Relaxed structures: I4/mmm ZrAl3(001) on R-3m NaHoS2(10-14)

2 cells of ZrAl3(001) on 1 of NaHoS2(10-14), with [010] along [1-210]; the film is strained by −0.2% and −1.5% in the plane and +0.7% along its normal. The learned potential PET-MAD placed the film on the substrate, for up to three pairs of terminations. DFT then relaxed up to 6 Å on each side of the interface, with the rest of the substrate held and the rest of the film rigid, and the same atoms of each slab alone.

The interface (24 Al, 7 Ho, 7 Na, 14 S and 8 Zr atoms), relaxed in r2SCAN+rVV10:
60
Lattice="3.9324 0 0 0 7.9703 0 0 0 48" pbc="T T F"
S 1.969 6.377 6.649
Na 0.003 4.295 6.777
Ho 0.002 0.184 6.941
S 1.967 2.114 6.856
S 0 0.345 9.586
Ho 1.966 2.267 9.588
Na 1.965 6.213 9.577
S 3.931 4.143 9.678
Na 0 0.209 12.427
S 1.966 2.31 12.352
Ho 0 4.194 12.427
S 1.966 6.079 12.502
Na 1.966 2.15 15.226
S 0 4.25 15.15
Ho 1.966 6.135 15.226
S 0 0.049 15.301
S 1.966 6.191 17.949
Ho 0 0.105 18.024
Na 0 4.09 18.024
S 1.966 1.989 18.1
S 3.932 0.166 20.735
Ho 1.966 2.056 20.835
Na 1.965 6.016 20.806
S 3.932 3.918 20.92
Na 3.931 7.916 23.491
S 1.965 2.061 23.588
Ho 3.931 3.999 23.652
S 1.965 5.874 23.655
Zr 1.965 2.026 26.274
Zr 1.965 5.92 26.253
Al 3.931 7.959 26.533
Al 3.931 3.971 26.567
Al 1.965 7.963 28.433
Al 3.931 1.962 28.451
Al 1.965 3.971 28.475
Al 3.931 5.987 28.45
Zr 1.965 1.983 30.52
Zr 1.965 5.969 30.517
Al 3.931 3.977 30.63
Al 3.931 7.96 30.611
Al 3.93 1.986 32.784
Al 1.964 3.979 32.779
Al 3.93 5.971 32.784
Al 1.964 7.964 32.779
Al 1.964 1.986 34.941
Al 1.964 5.971 34.941
Zr 3.931 3.978 35.042
Zr 3.931 7.963 35.042
Al 3.928 1.986 37.078
Al 1.961 3.978 37.078
Al 3.928 5.971 37.078
Al 1.961 7.963 37.078
Zr 3.927 3.978 39.127
Zr 3.927 7.963 39.127
Al 1.959 1.986 39.216
Al 1.959 5.971 39.216
Al 3.927 1.985 41.337
Al 1.958 3.977 41.342
Al 3.927 5.97 41.337
Al 1.958 7.962 41.342

The strained slab of I4/mmm ZrAl3(001) alone (24 Al and 8 Zr atoms), relaxed in r2SCAN+rVV10:
32
Lattice="3.9324 0 0 0 7.9703 0 0 0 28" pbc="T T F"
Al 3.926 0.011 6.465
Al 3.926 3.996 6.465
Zr 1.96 2.003 6.607
Zr 1.96 5.988 6.607
Al 1.96 0.011 8.592
Al 3.926 2.003 8.596
Al 1.96 3.996 8.592
Al 3.926 5.988 8.596
Zr 1.96 2.003 10.65
Zr 1.96 5.988 10.65
Al 3.926 0.011 10.738
Al 3.926 3.996 10.737
Al 1.96 0.011 12.925
Al 3.926 2.003 12.931
Al 1.96 3.996 12.925
Al 3.926 5.989 12.931
Al 1.96 2.003 15.088
Al 1.96 5.988 15.088
Zr 3.927 0.01 15.189
Zr 3.927 3.996 15.189
Al 1.957 0.01 17.225
Al 3.924 2.003 17.225
Al 1.957 3.995 17.225
Al 3.924 5.988 17.225
Zr 3.923 0.01 19.273
Zr 3.923 3.995 19.273
Al 1.955 2.003 19.363
Al 1.955 5.988 19.363
Al 1.954 0.009 21.489
Al 3.923 2.003 21.484
Al 1.954 3.995 21.489
Al 3.923 5.988 21.484

The interface (24 Al, 7 Ho, 7 Na, 14 S and 8 Zr atoms), relaxed in r2SCAN+rVV10:
60
Lattice="3.9324 0 0 0 7.9703 0 0 0 48" pbc="T T F"
S 1.969 6.377 6.557
Na 0.003 4.295 6.684
Ho 0.002 0.184 6.848
S 1.967 2.114 6.764
S 0 0.345 9.493
Ho 1.966 2.267 9.495
Na 1.965 6.213 9.484
S 3.931 4.143 9.585
Na 0 0.209 12.334
S 1.966 2.31 12.259
Ho 0 4.194 12.334
S 1.966 6.079 12.409
Na 1.966 2.15 15.133
S 0 4.25 15.058
Ho 1.966 6.135 15.133
S 0 0.049 15.208
Ho 0 0.105 17.932
Na 0 4.09 17.932
S 1.966 6.191 17.857
S 1.966 1.989 18.007
S 0.002 0.164 20.649
Ho 1.966 2.064 20.724
Na 1.972 6.038 20.752
S 0.005 3.956 20.862
S 1.944 2.032 23.401
Na 3.908 7.92 23.48
Ho 3.899 3.895 23.601
S 1.993 5.812 23.867
Al 2.233 5.87 26.279
Al 2.282 1.885 26.466
Al 0.293 3.796 26.599
Al 0.286 7.936 26.617
Al 2.281 3.865 28.591
Zr 0.312 5.872 28.611
Al 2.282 7.876 28.627
Zr 0.32 1.884 28.751
Al 2.284 5.867 30.741
Al 2.286 1.886 30.795
Al 0.315 3.894 30.771
Al 0.315 7.845 30.777
Zr 0.319 1.883 32.824
Zr 0.319 5.868 32.824
Al 2.285 3.876 32.926
Al 2.285 7.861 32.926
Al 2.285 1.883 35.088
Al 0.319 3.876 35.083
Al 2.285 5.869 35.088
Al 0.319 7.861 35.083
Al 0.322 1.881 37.19
Al 0.322 5.866 37.19
Zr 2.289 3.873 37.351
Zr 2.289 7.858 37.351
Al 2.285 1.882 39.38
Al 0.321 3.876 39.377
Al 2.285 5.867 39.38
Al 0.321 7.861 39.377
Zr 2.284 3.873 41.343
Zr 2.284 7.858 41.343
Al 0.317 1.883 41.503
Al 0.317 5.869 41.503

The strained slab of I4/mmm ZrAl3(001) alone (24 Al and 8 Zr atoms), relaxed in r2SCAN+rVV10:
32
Lattice="3.9324 0 0 0 7.9703 0 0 0 28" pbc="T T F"
Al 2.286 1.899 6.533
Al 0.32 3.892 6.532
Al 2.286 5.884 6.533
Al 0.32 7.877 6.532
Al 2.286 3.892 8.64
Al 2.286 7.877 8.64
Zr 0.32 1.899 8.691
Zr 0.32 5.884 8.691
Al 2.286 1.899 10.774
Al 0.321 3.892 10.777
Al 2.286 5.884 10.774
Al 0.321 7.877 10.777
Zr 0.32 1.899 12.81
Zr 0.32 5.884 12.81
Al 2.286 3.892 12.912
Al 2.286 7.877 12.912
Al 2.286 1.899 15.074
Al 0.32 3.892 15.069
Al 2.286 5.885 15.074
Al 0.32 7.877 15.069
Al 0.323 1.897 17.176
Al 0.323 5.882 17.176
Zr 2.29 3.889 17.337
Zr 2.29 7.874 17.337
Al 2.287 1.898 19.366
Al 0.322 3.892 19.363
Al 2.287 5.883 19.366
Al 0.322 7.877 19.363
Zr 2.285 3.889 21.329
Zr 2.285 7.874 21.329
Al 0.318 1.899 21.489
Al 0.318 5.885 21.489
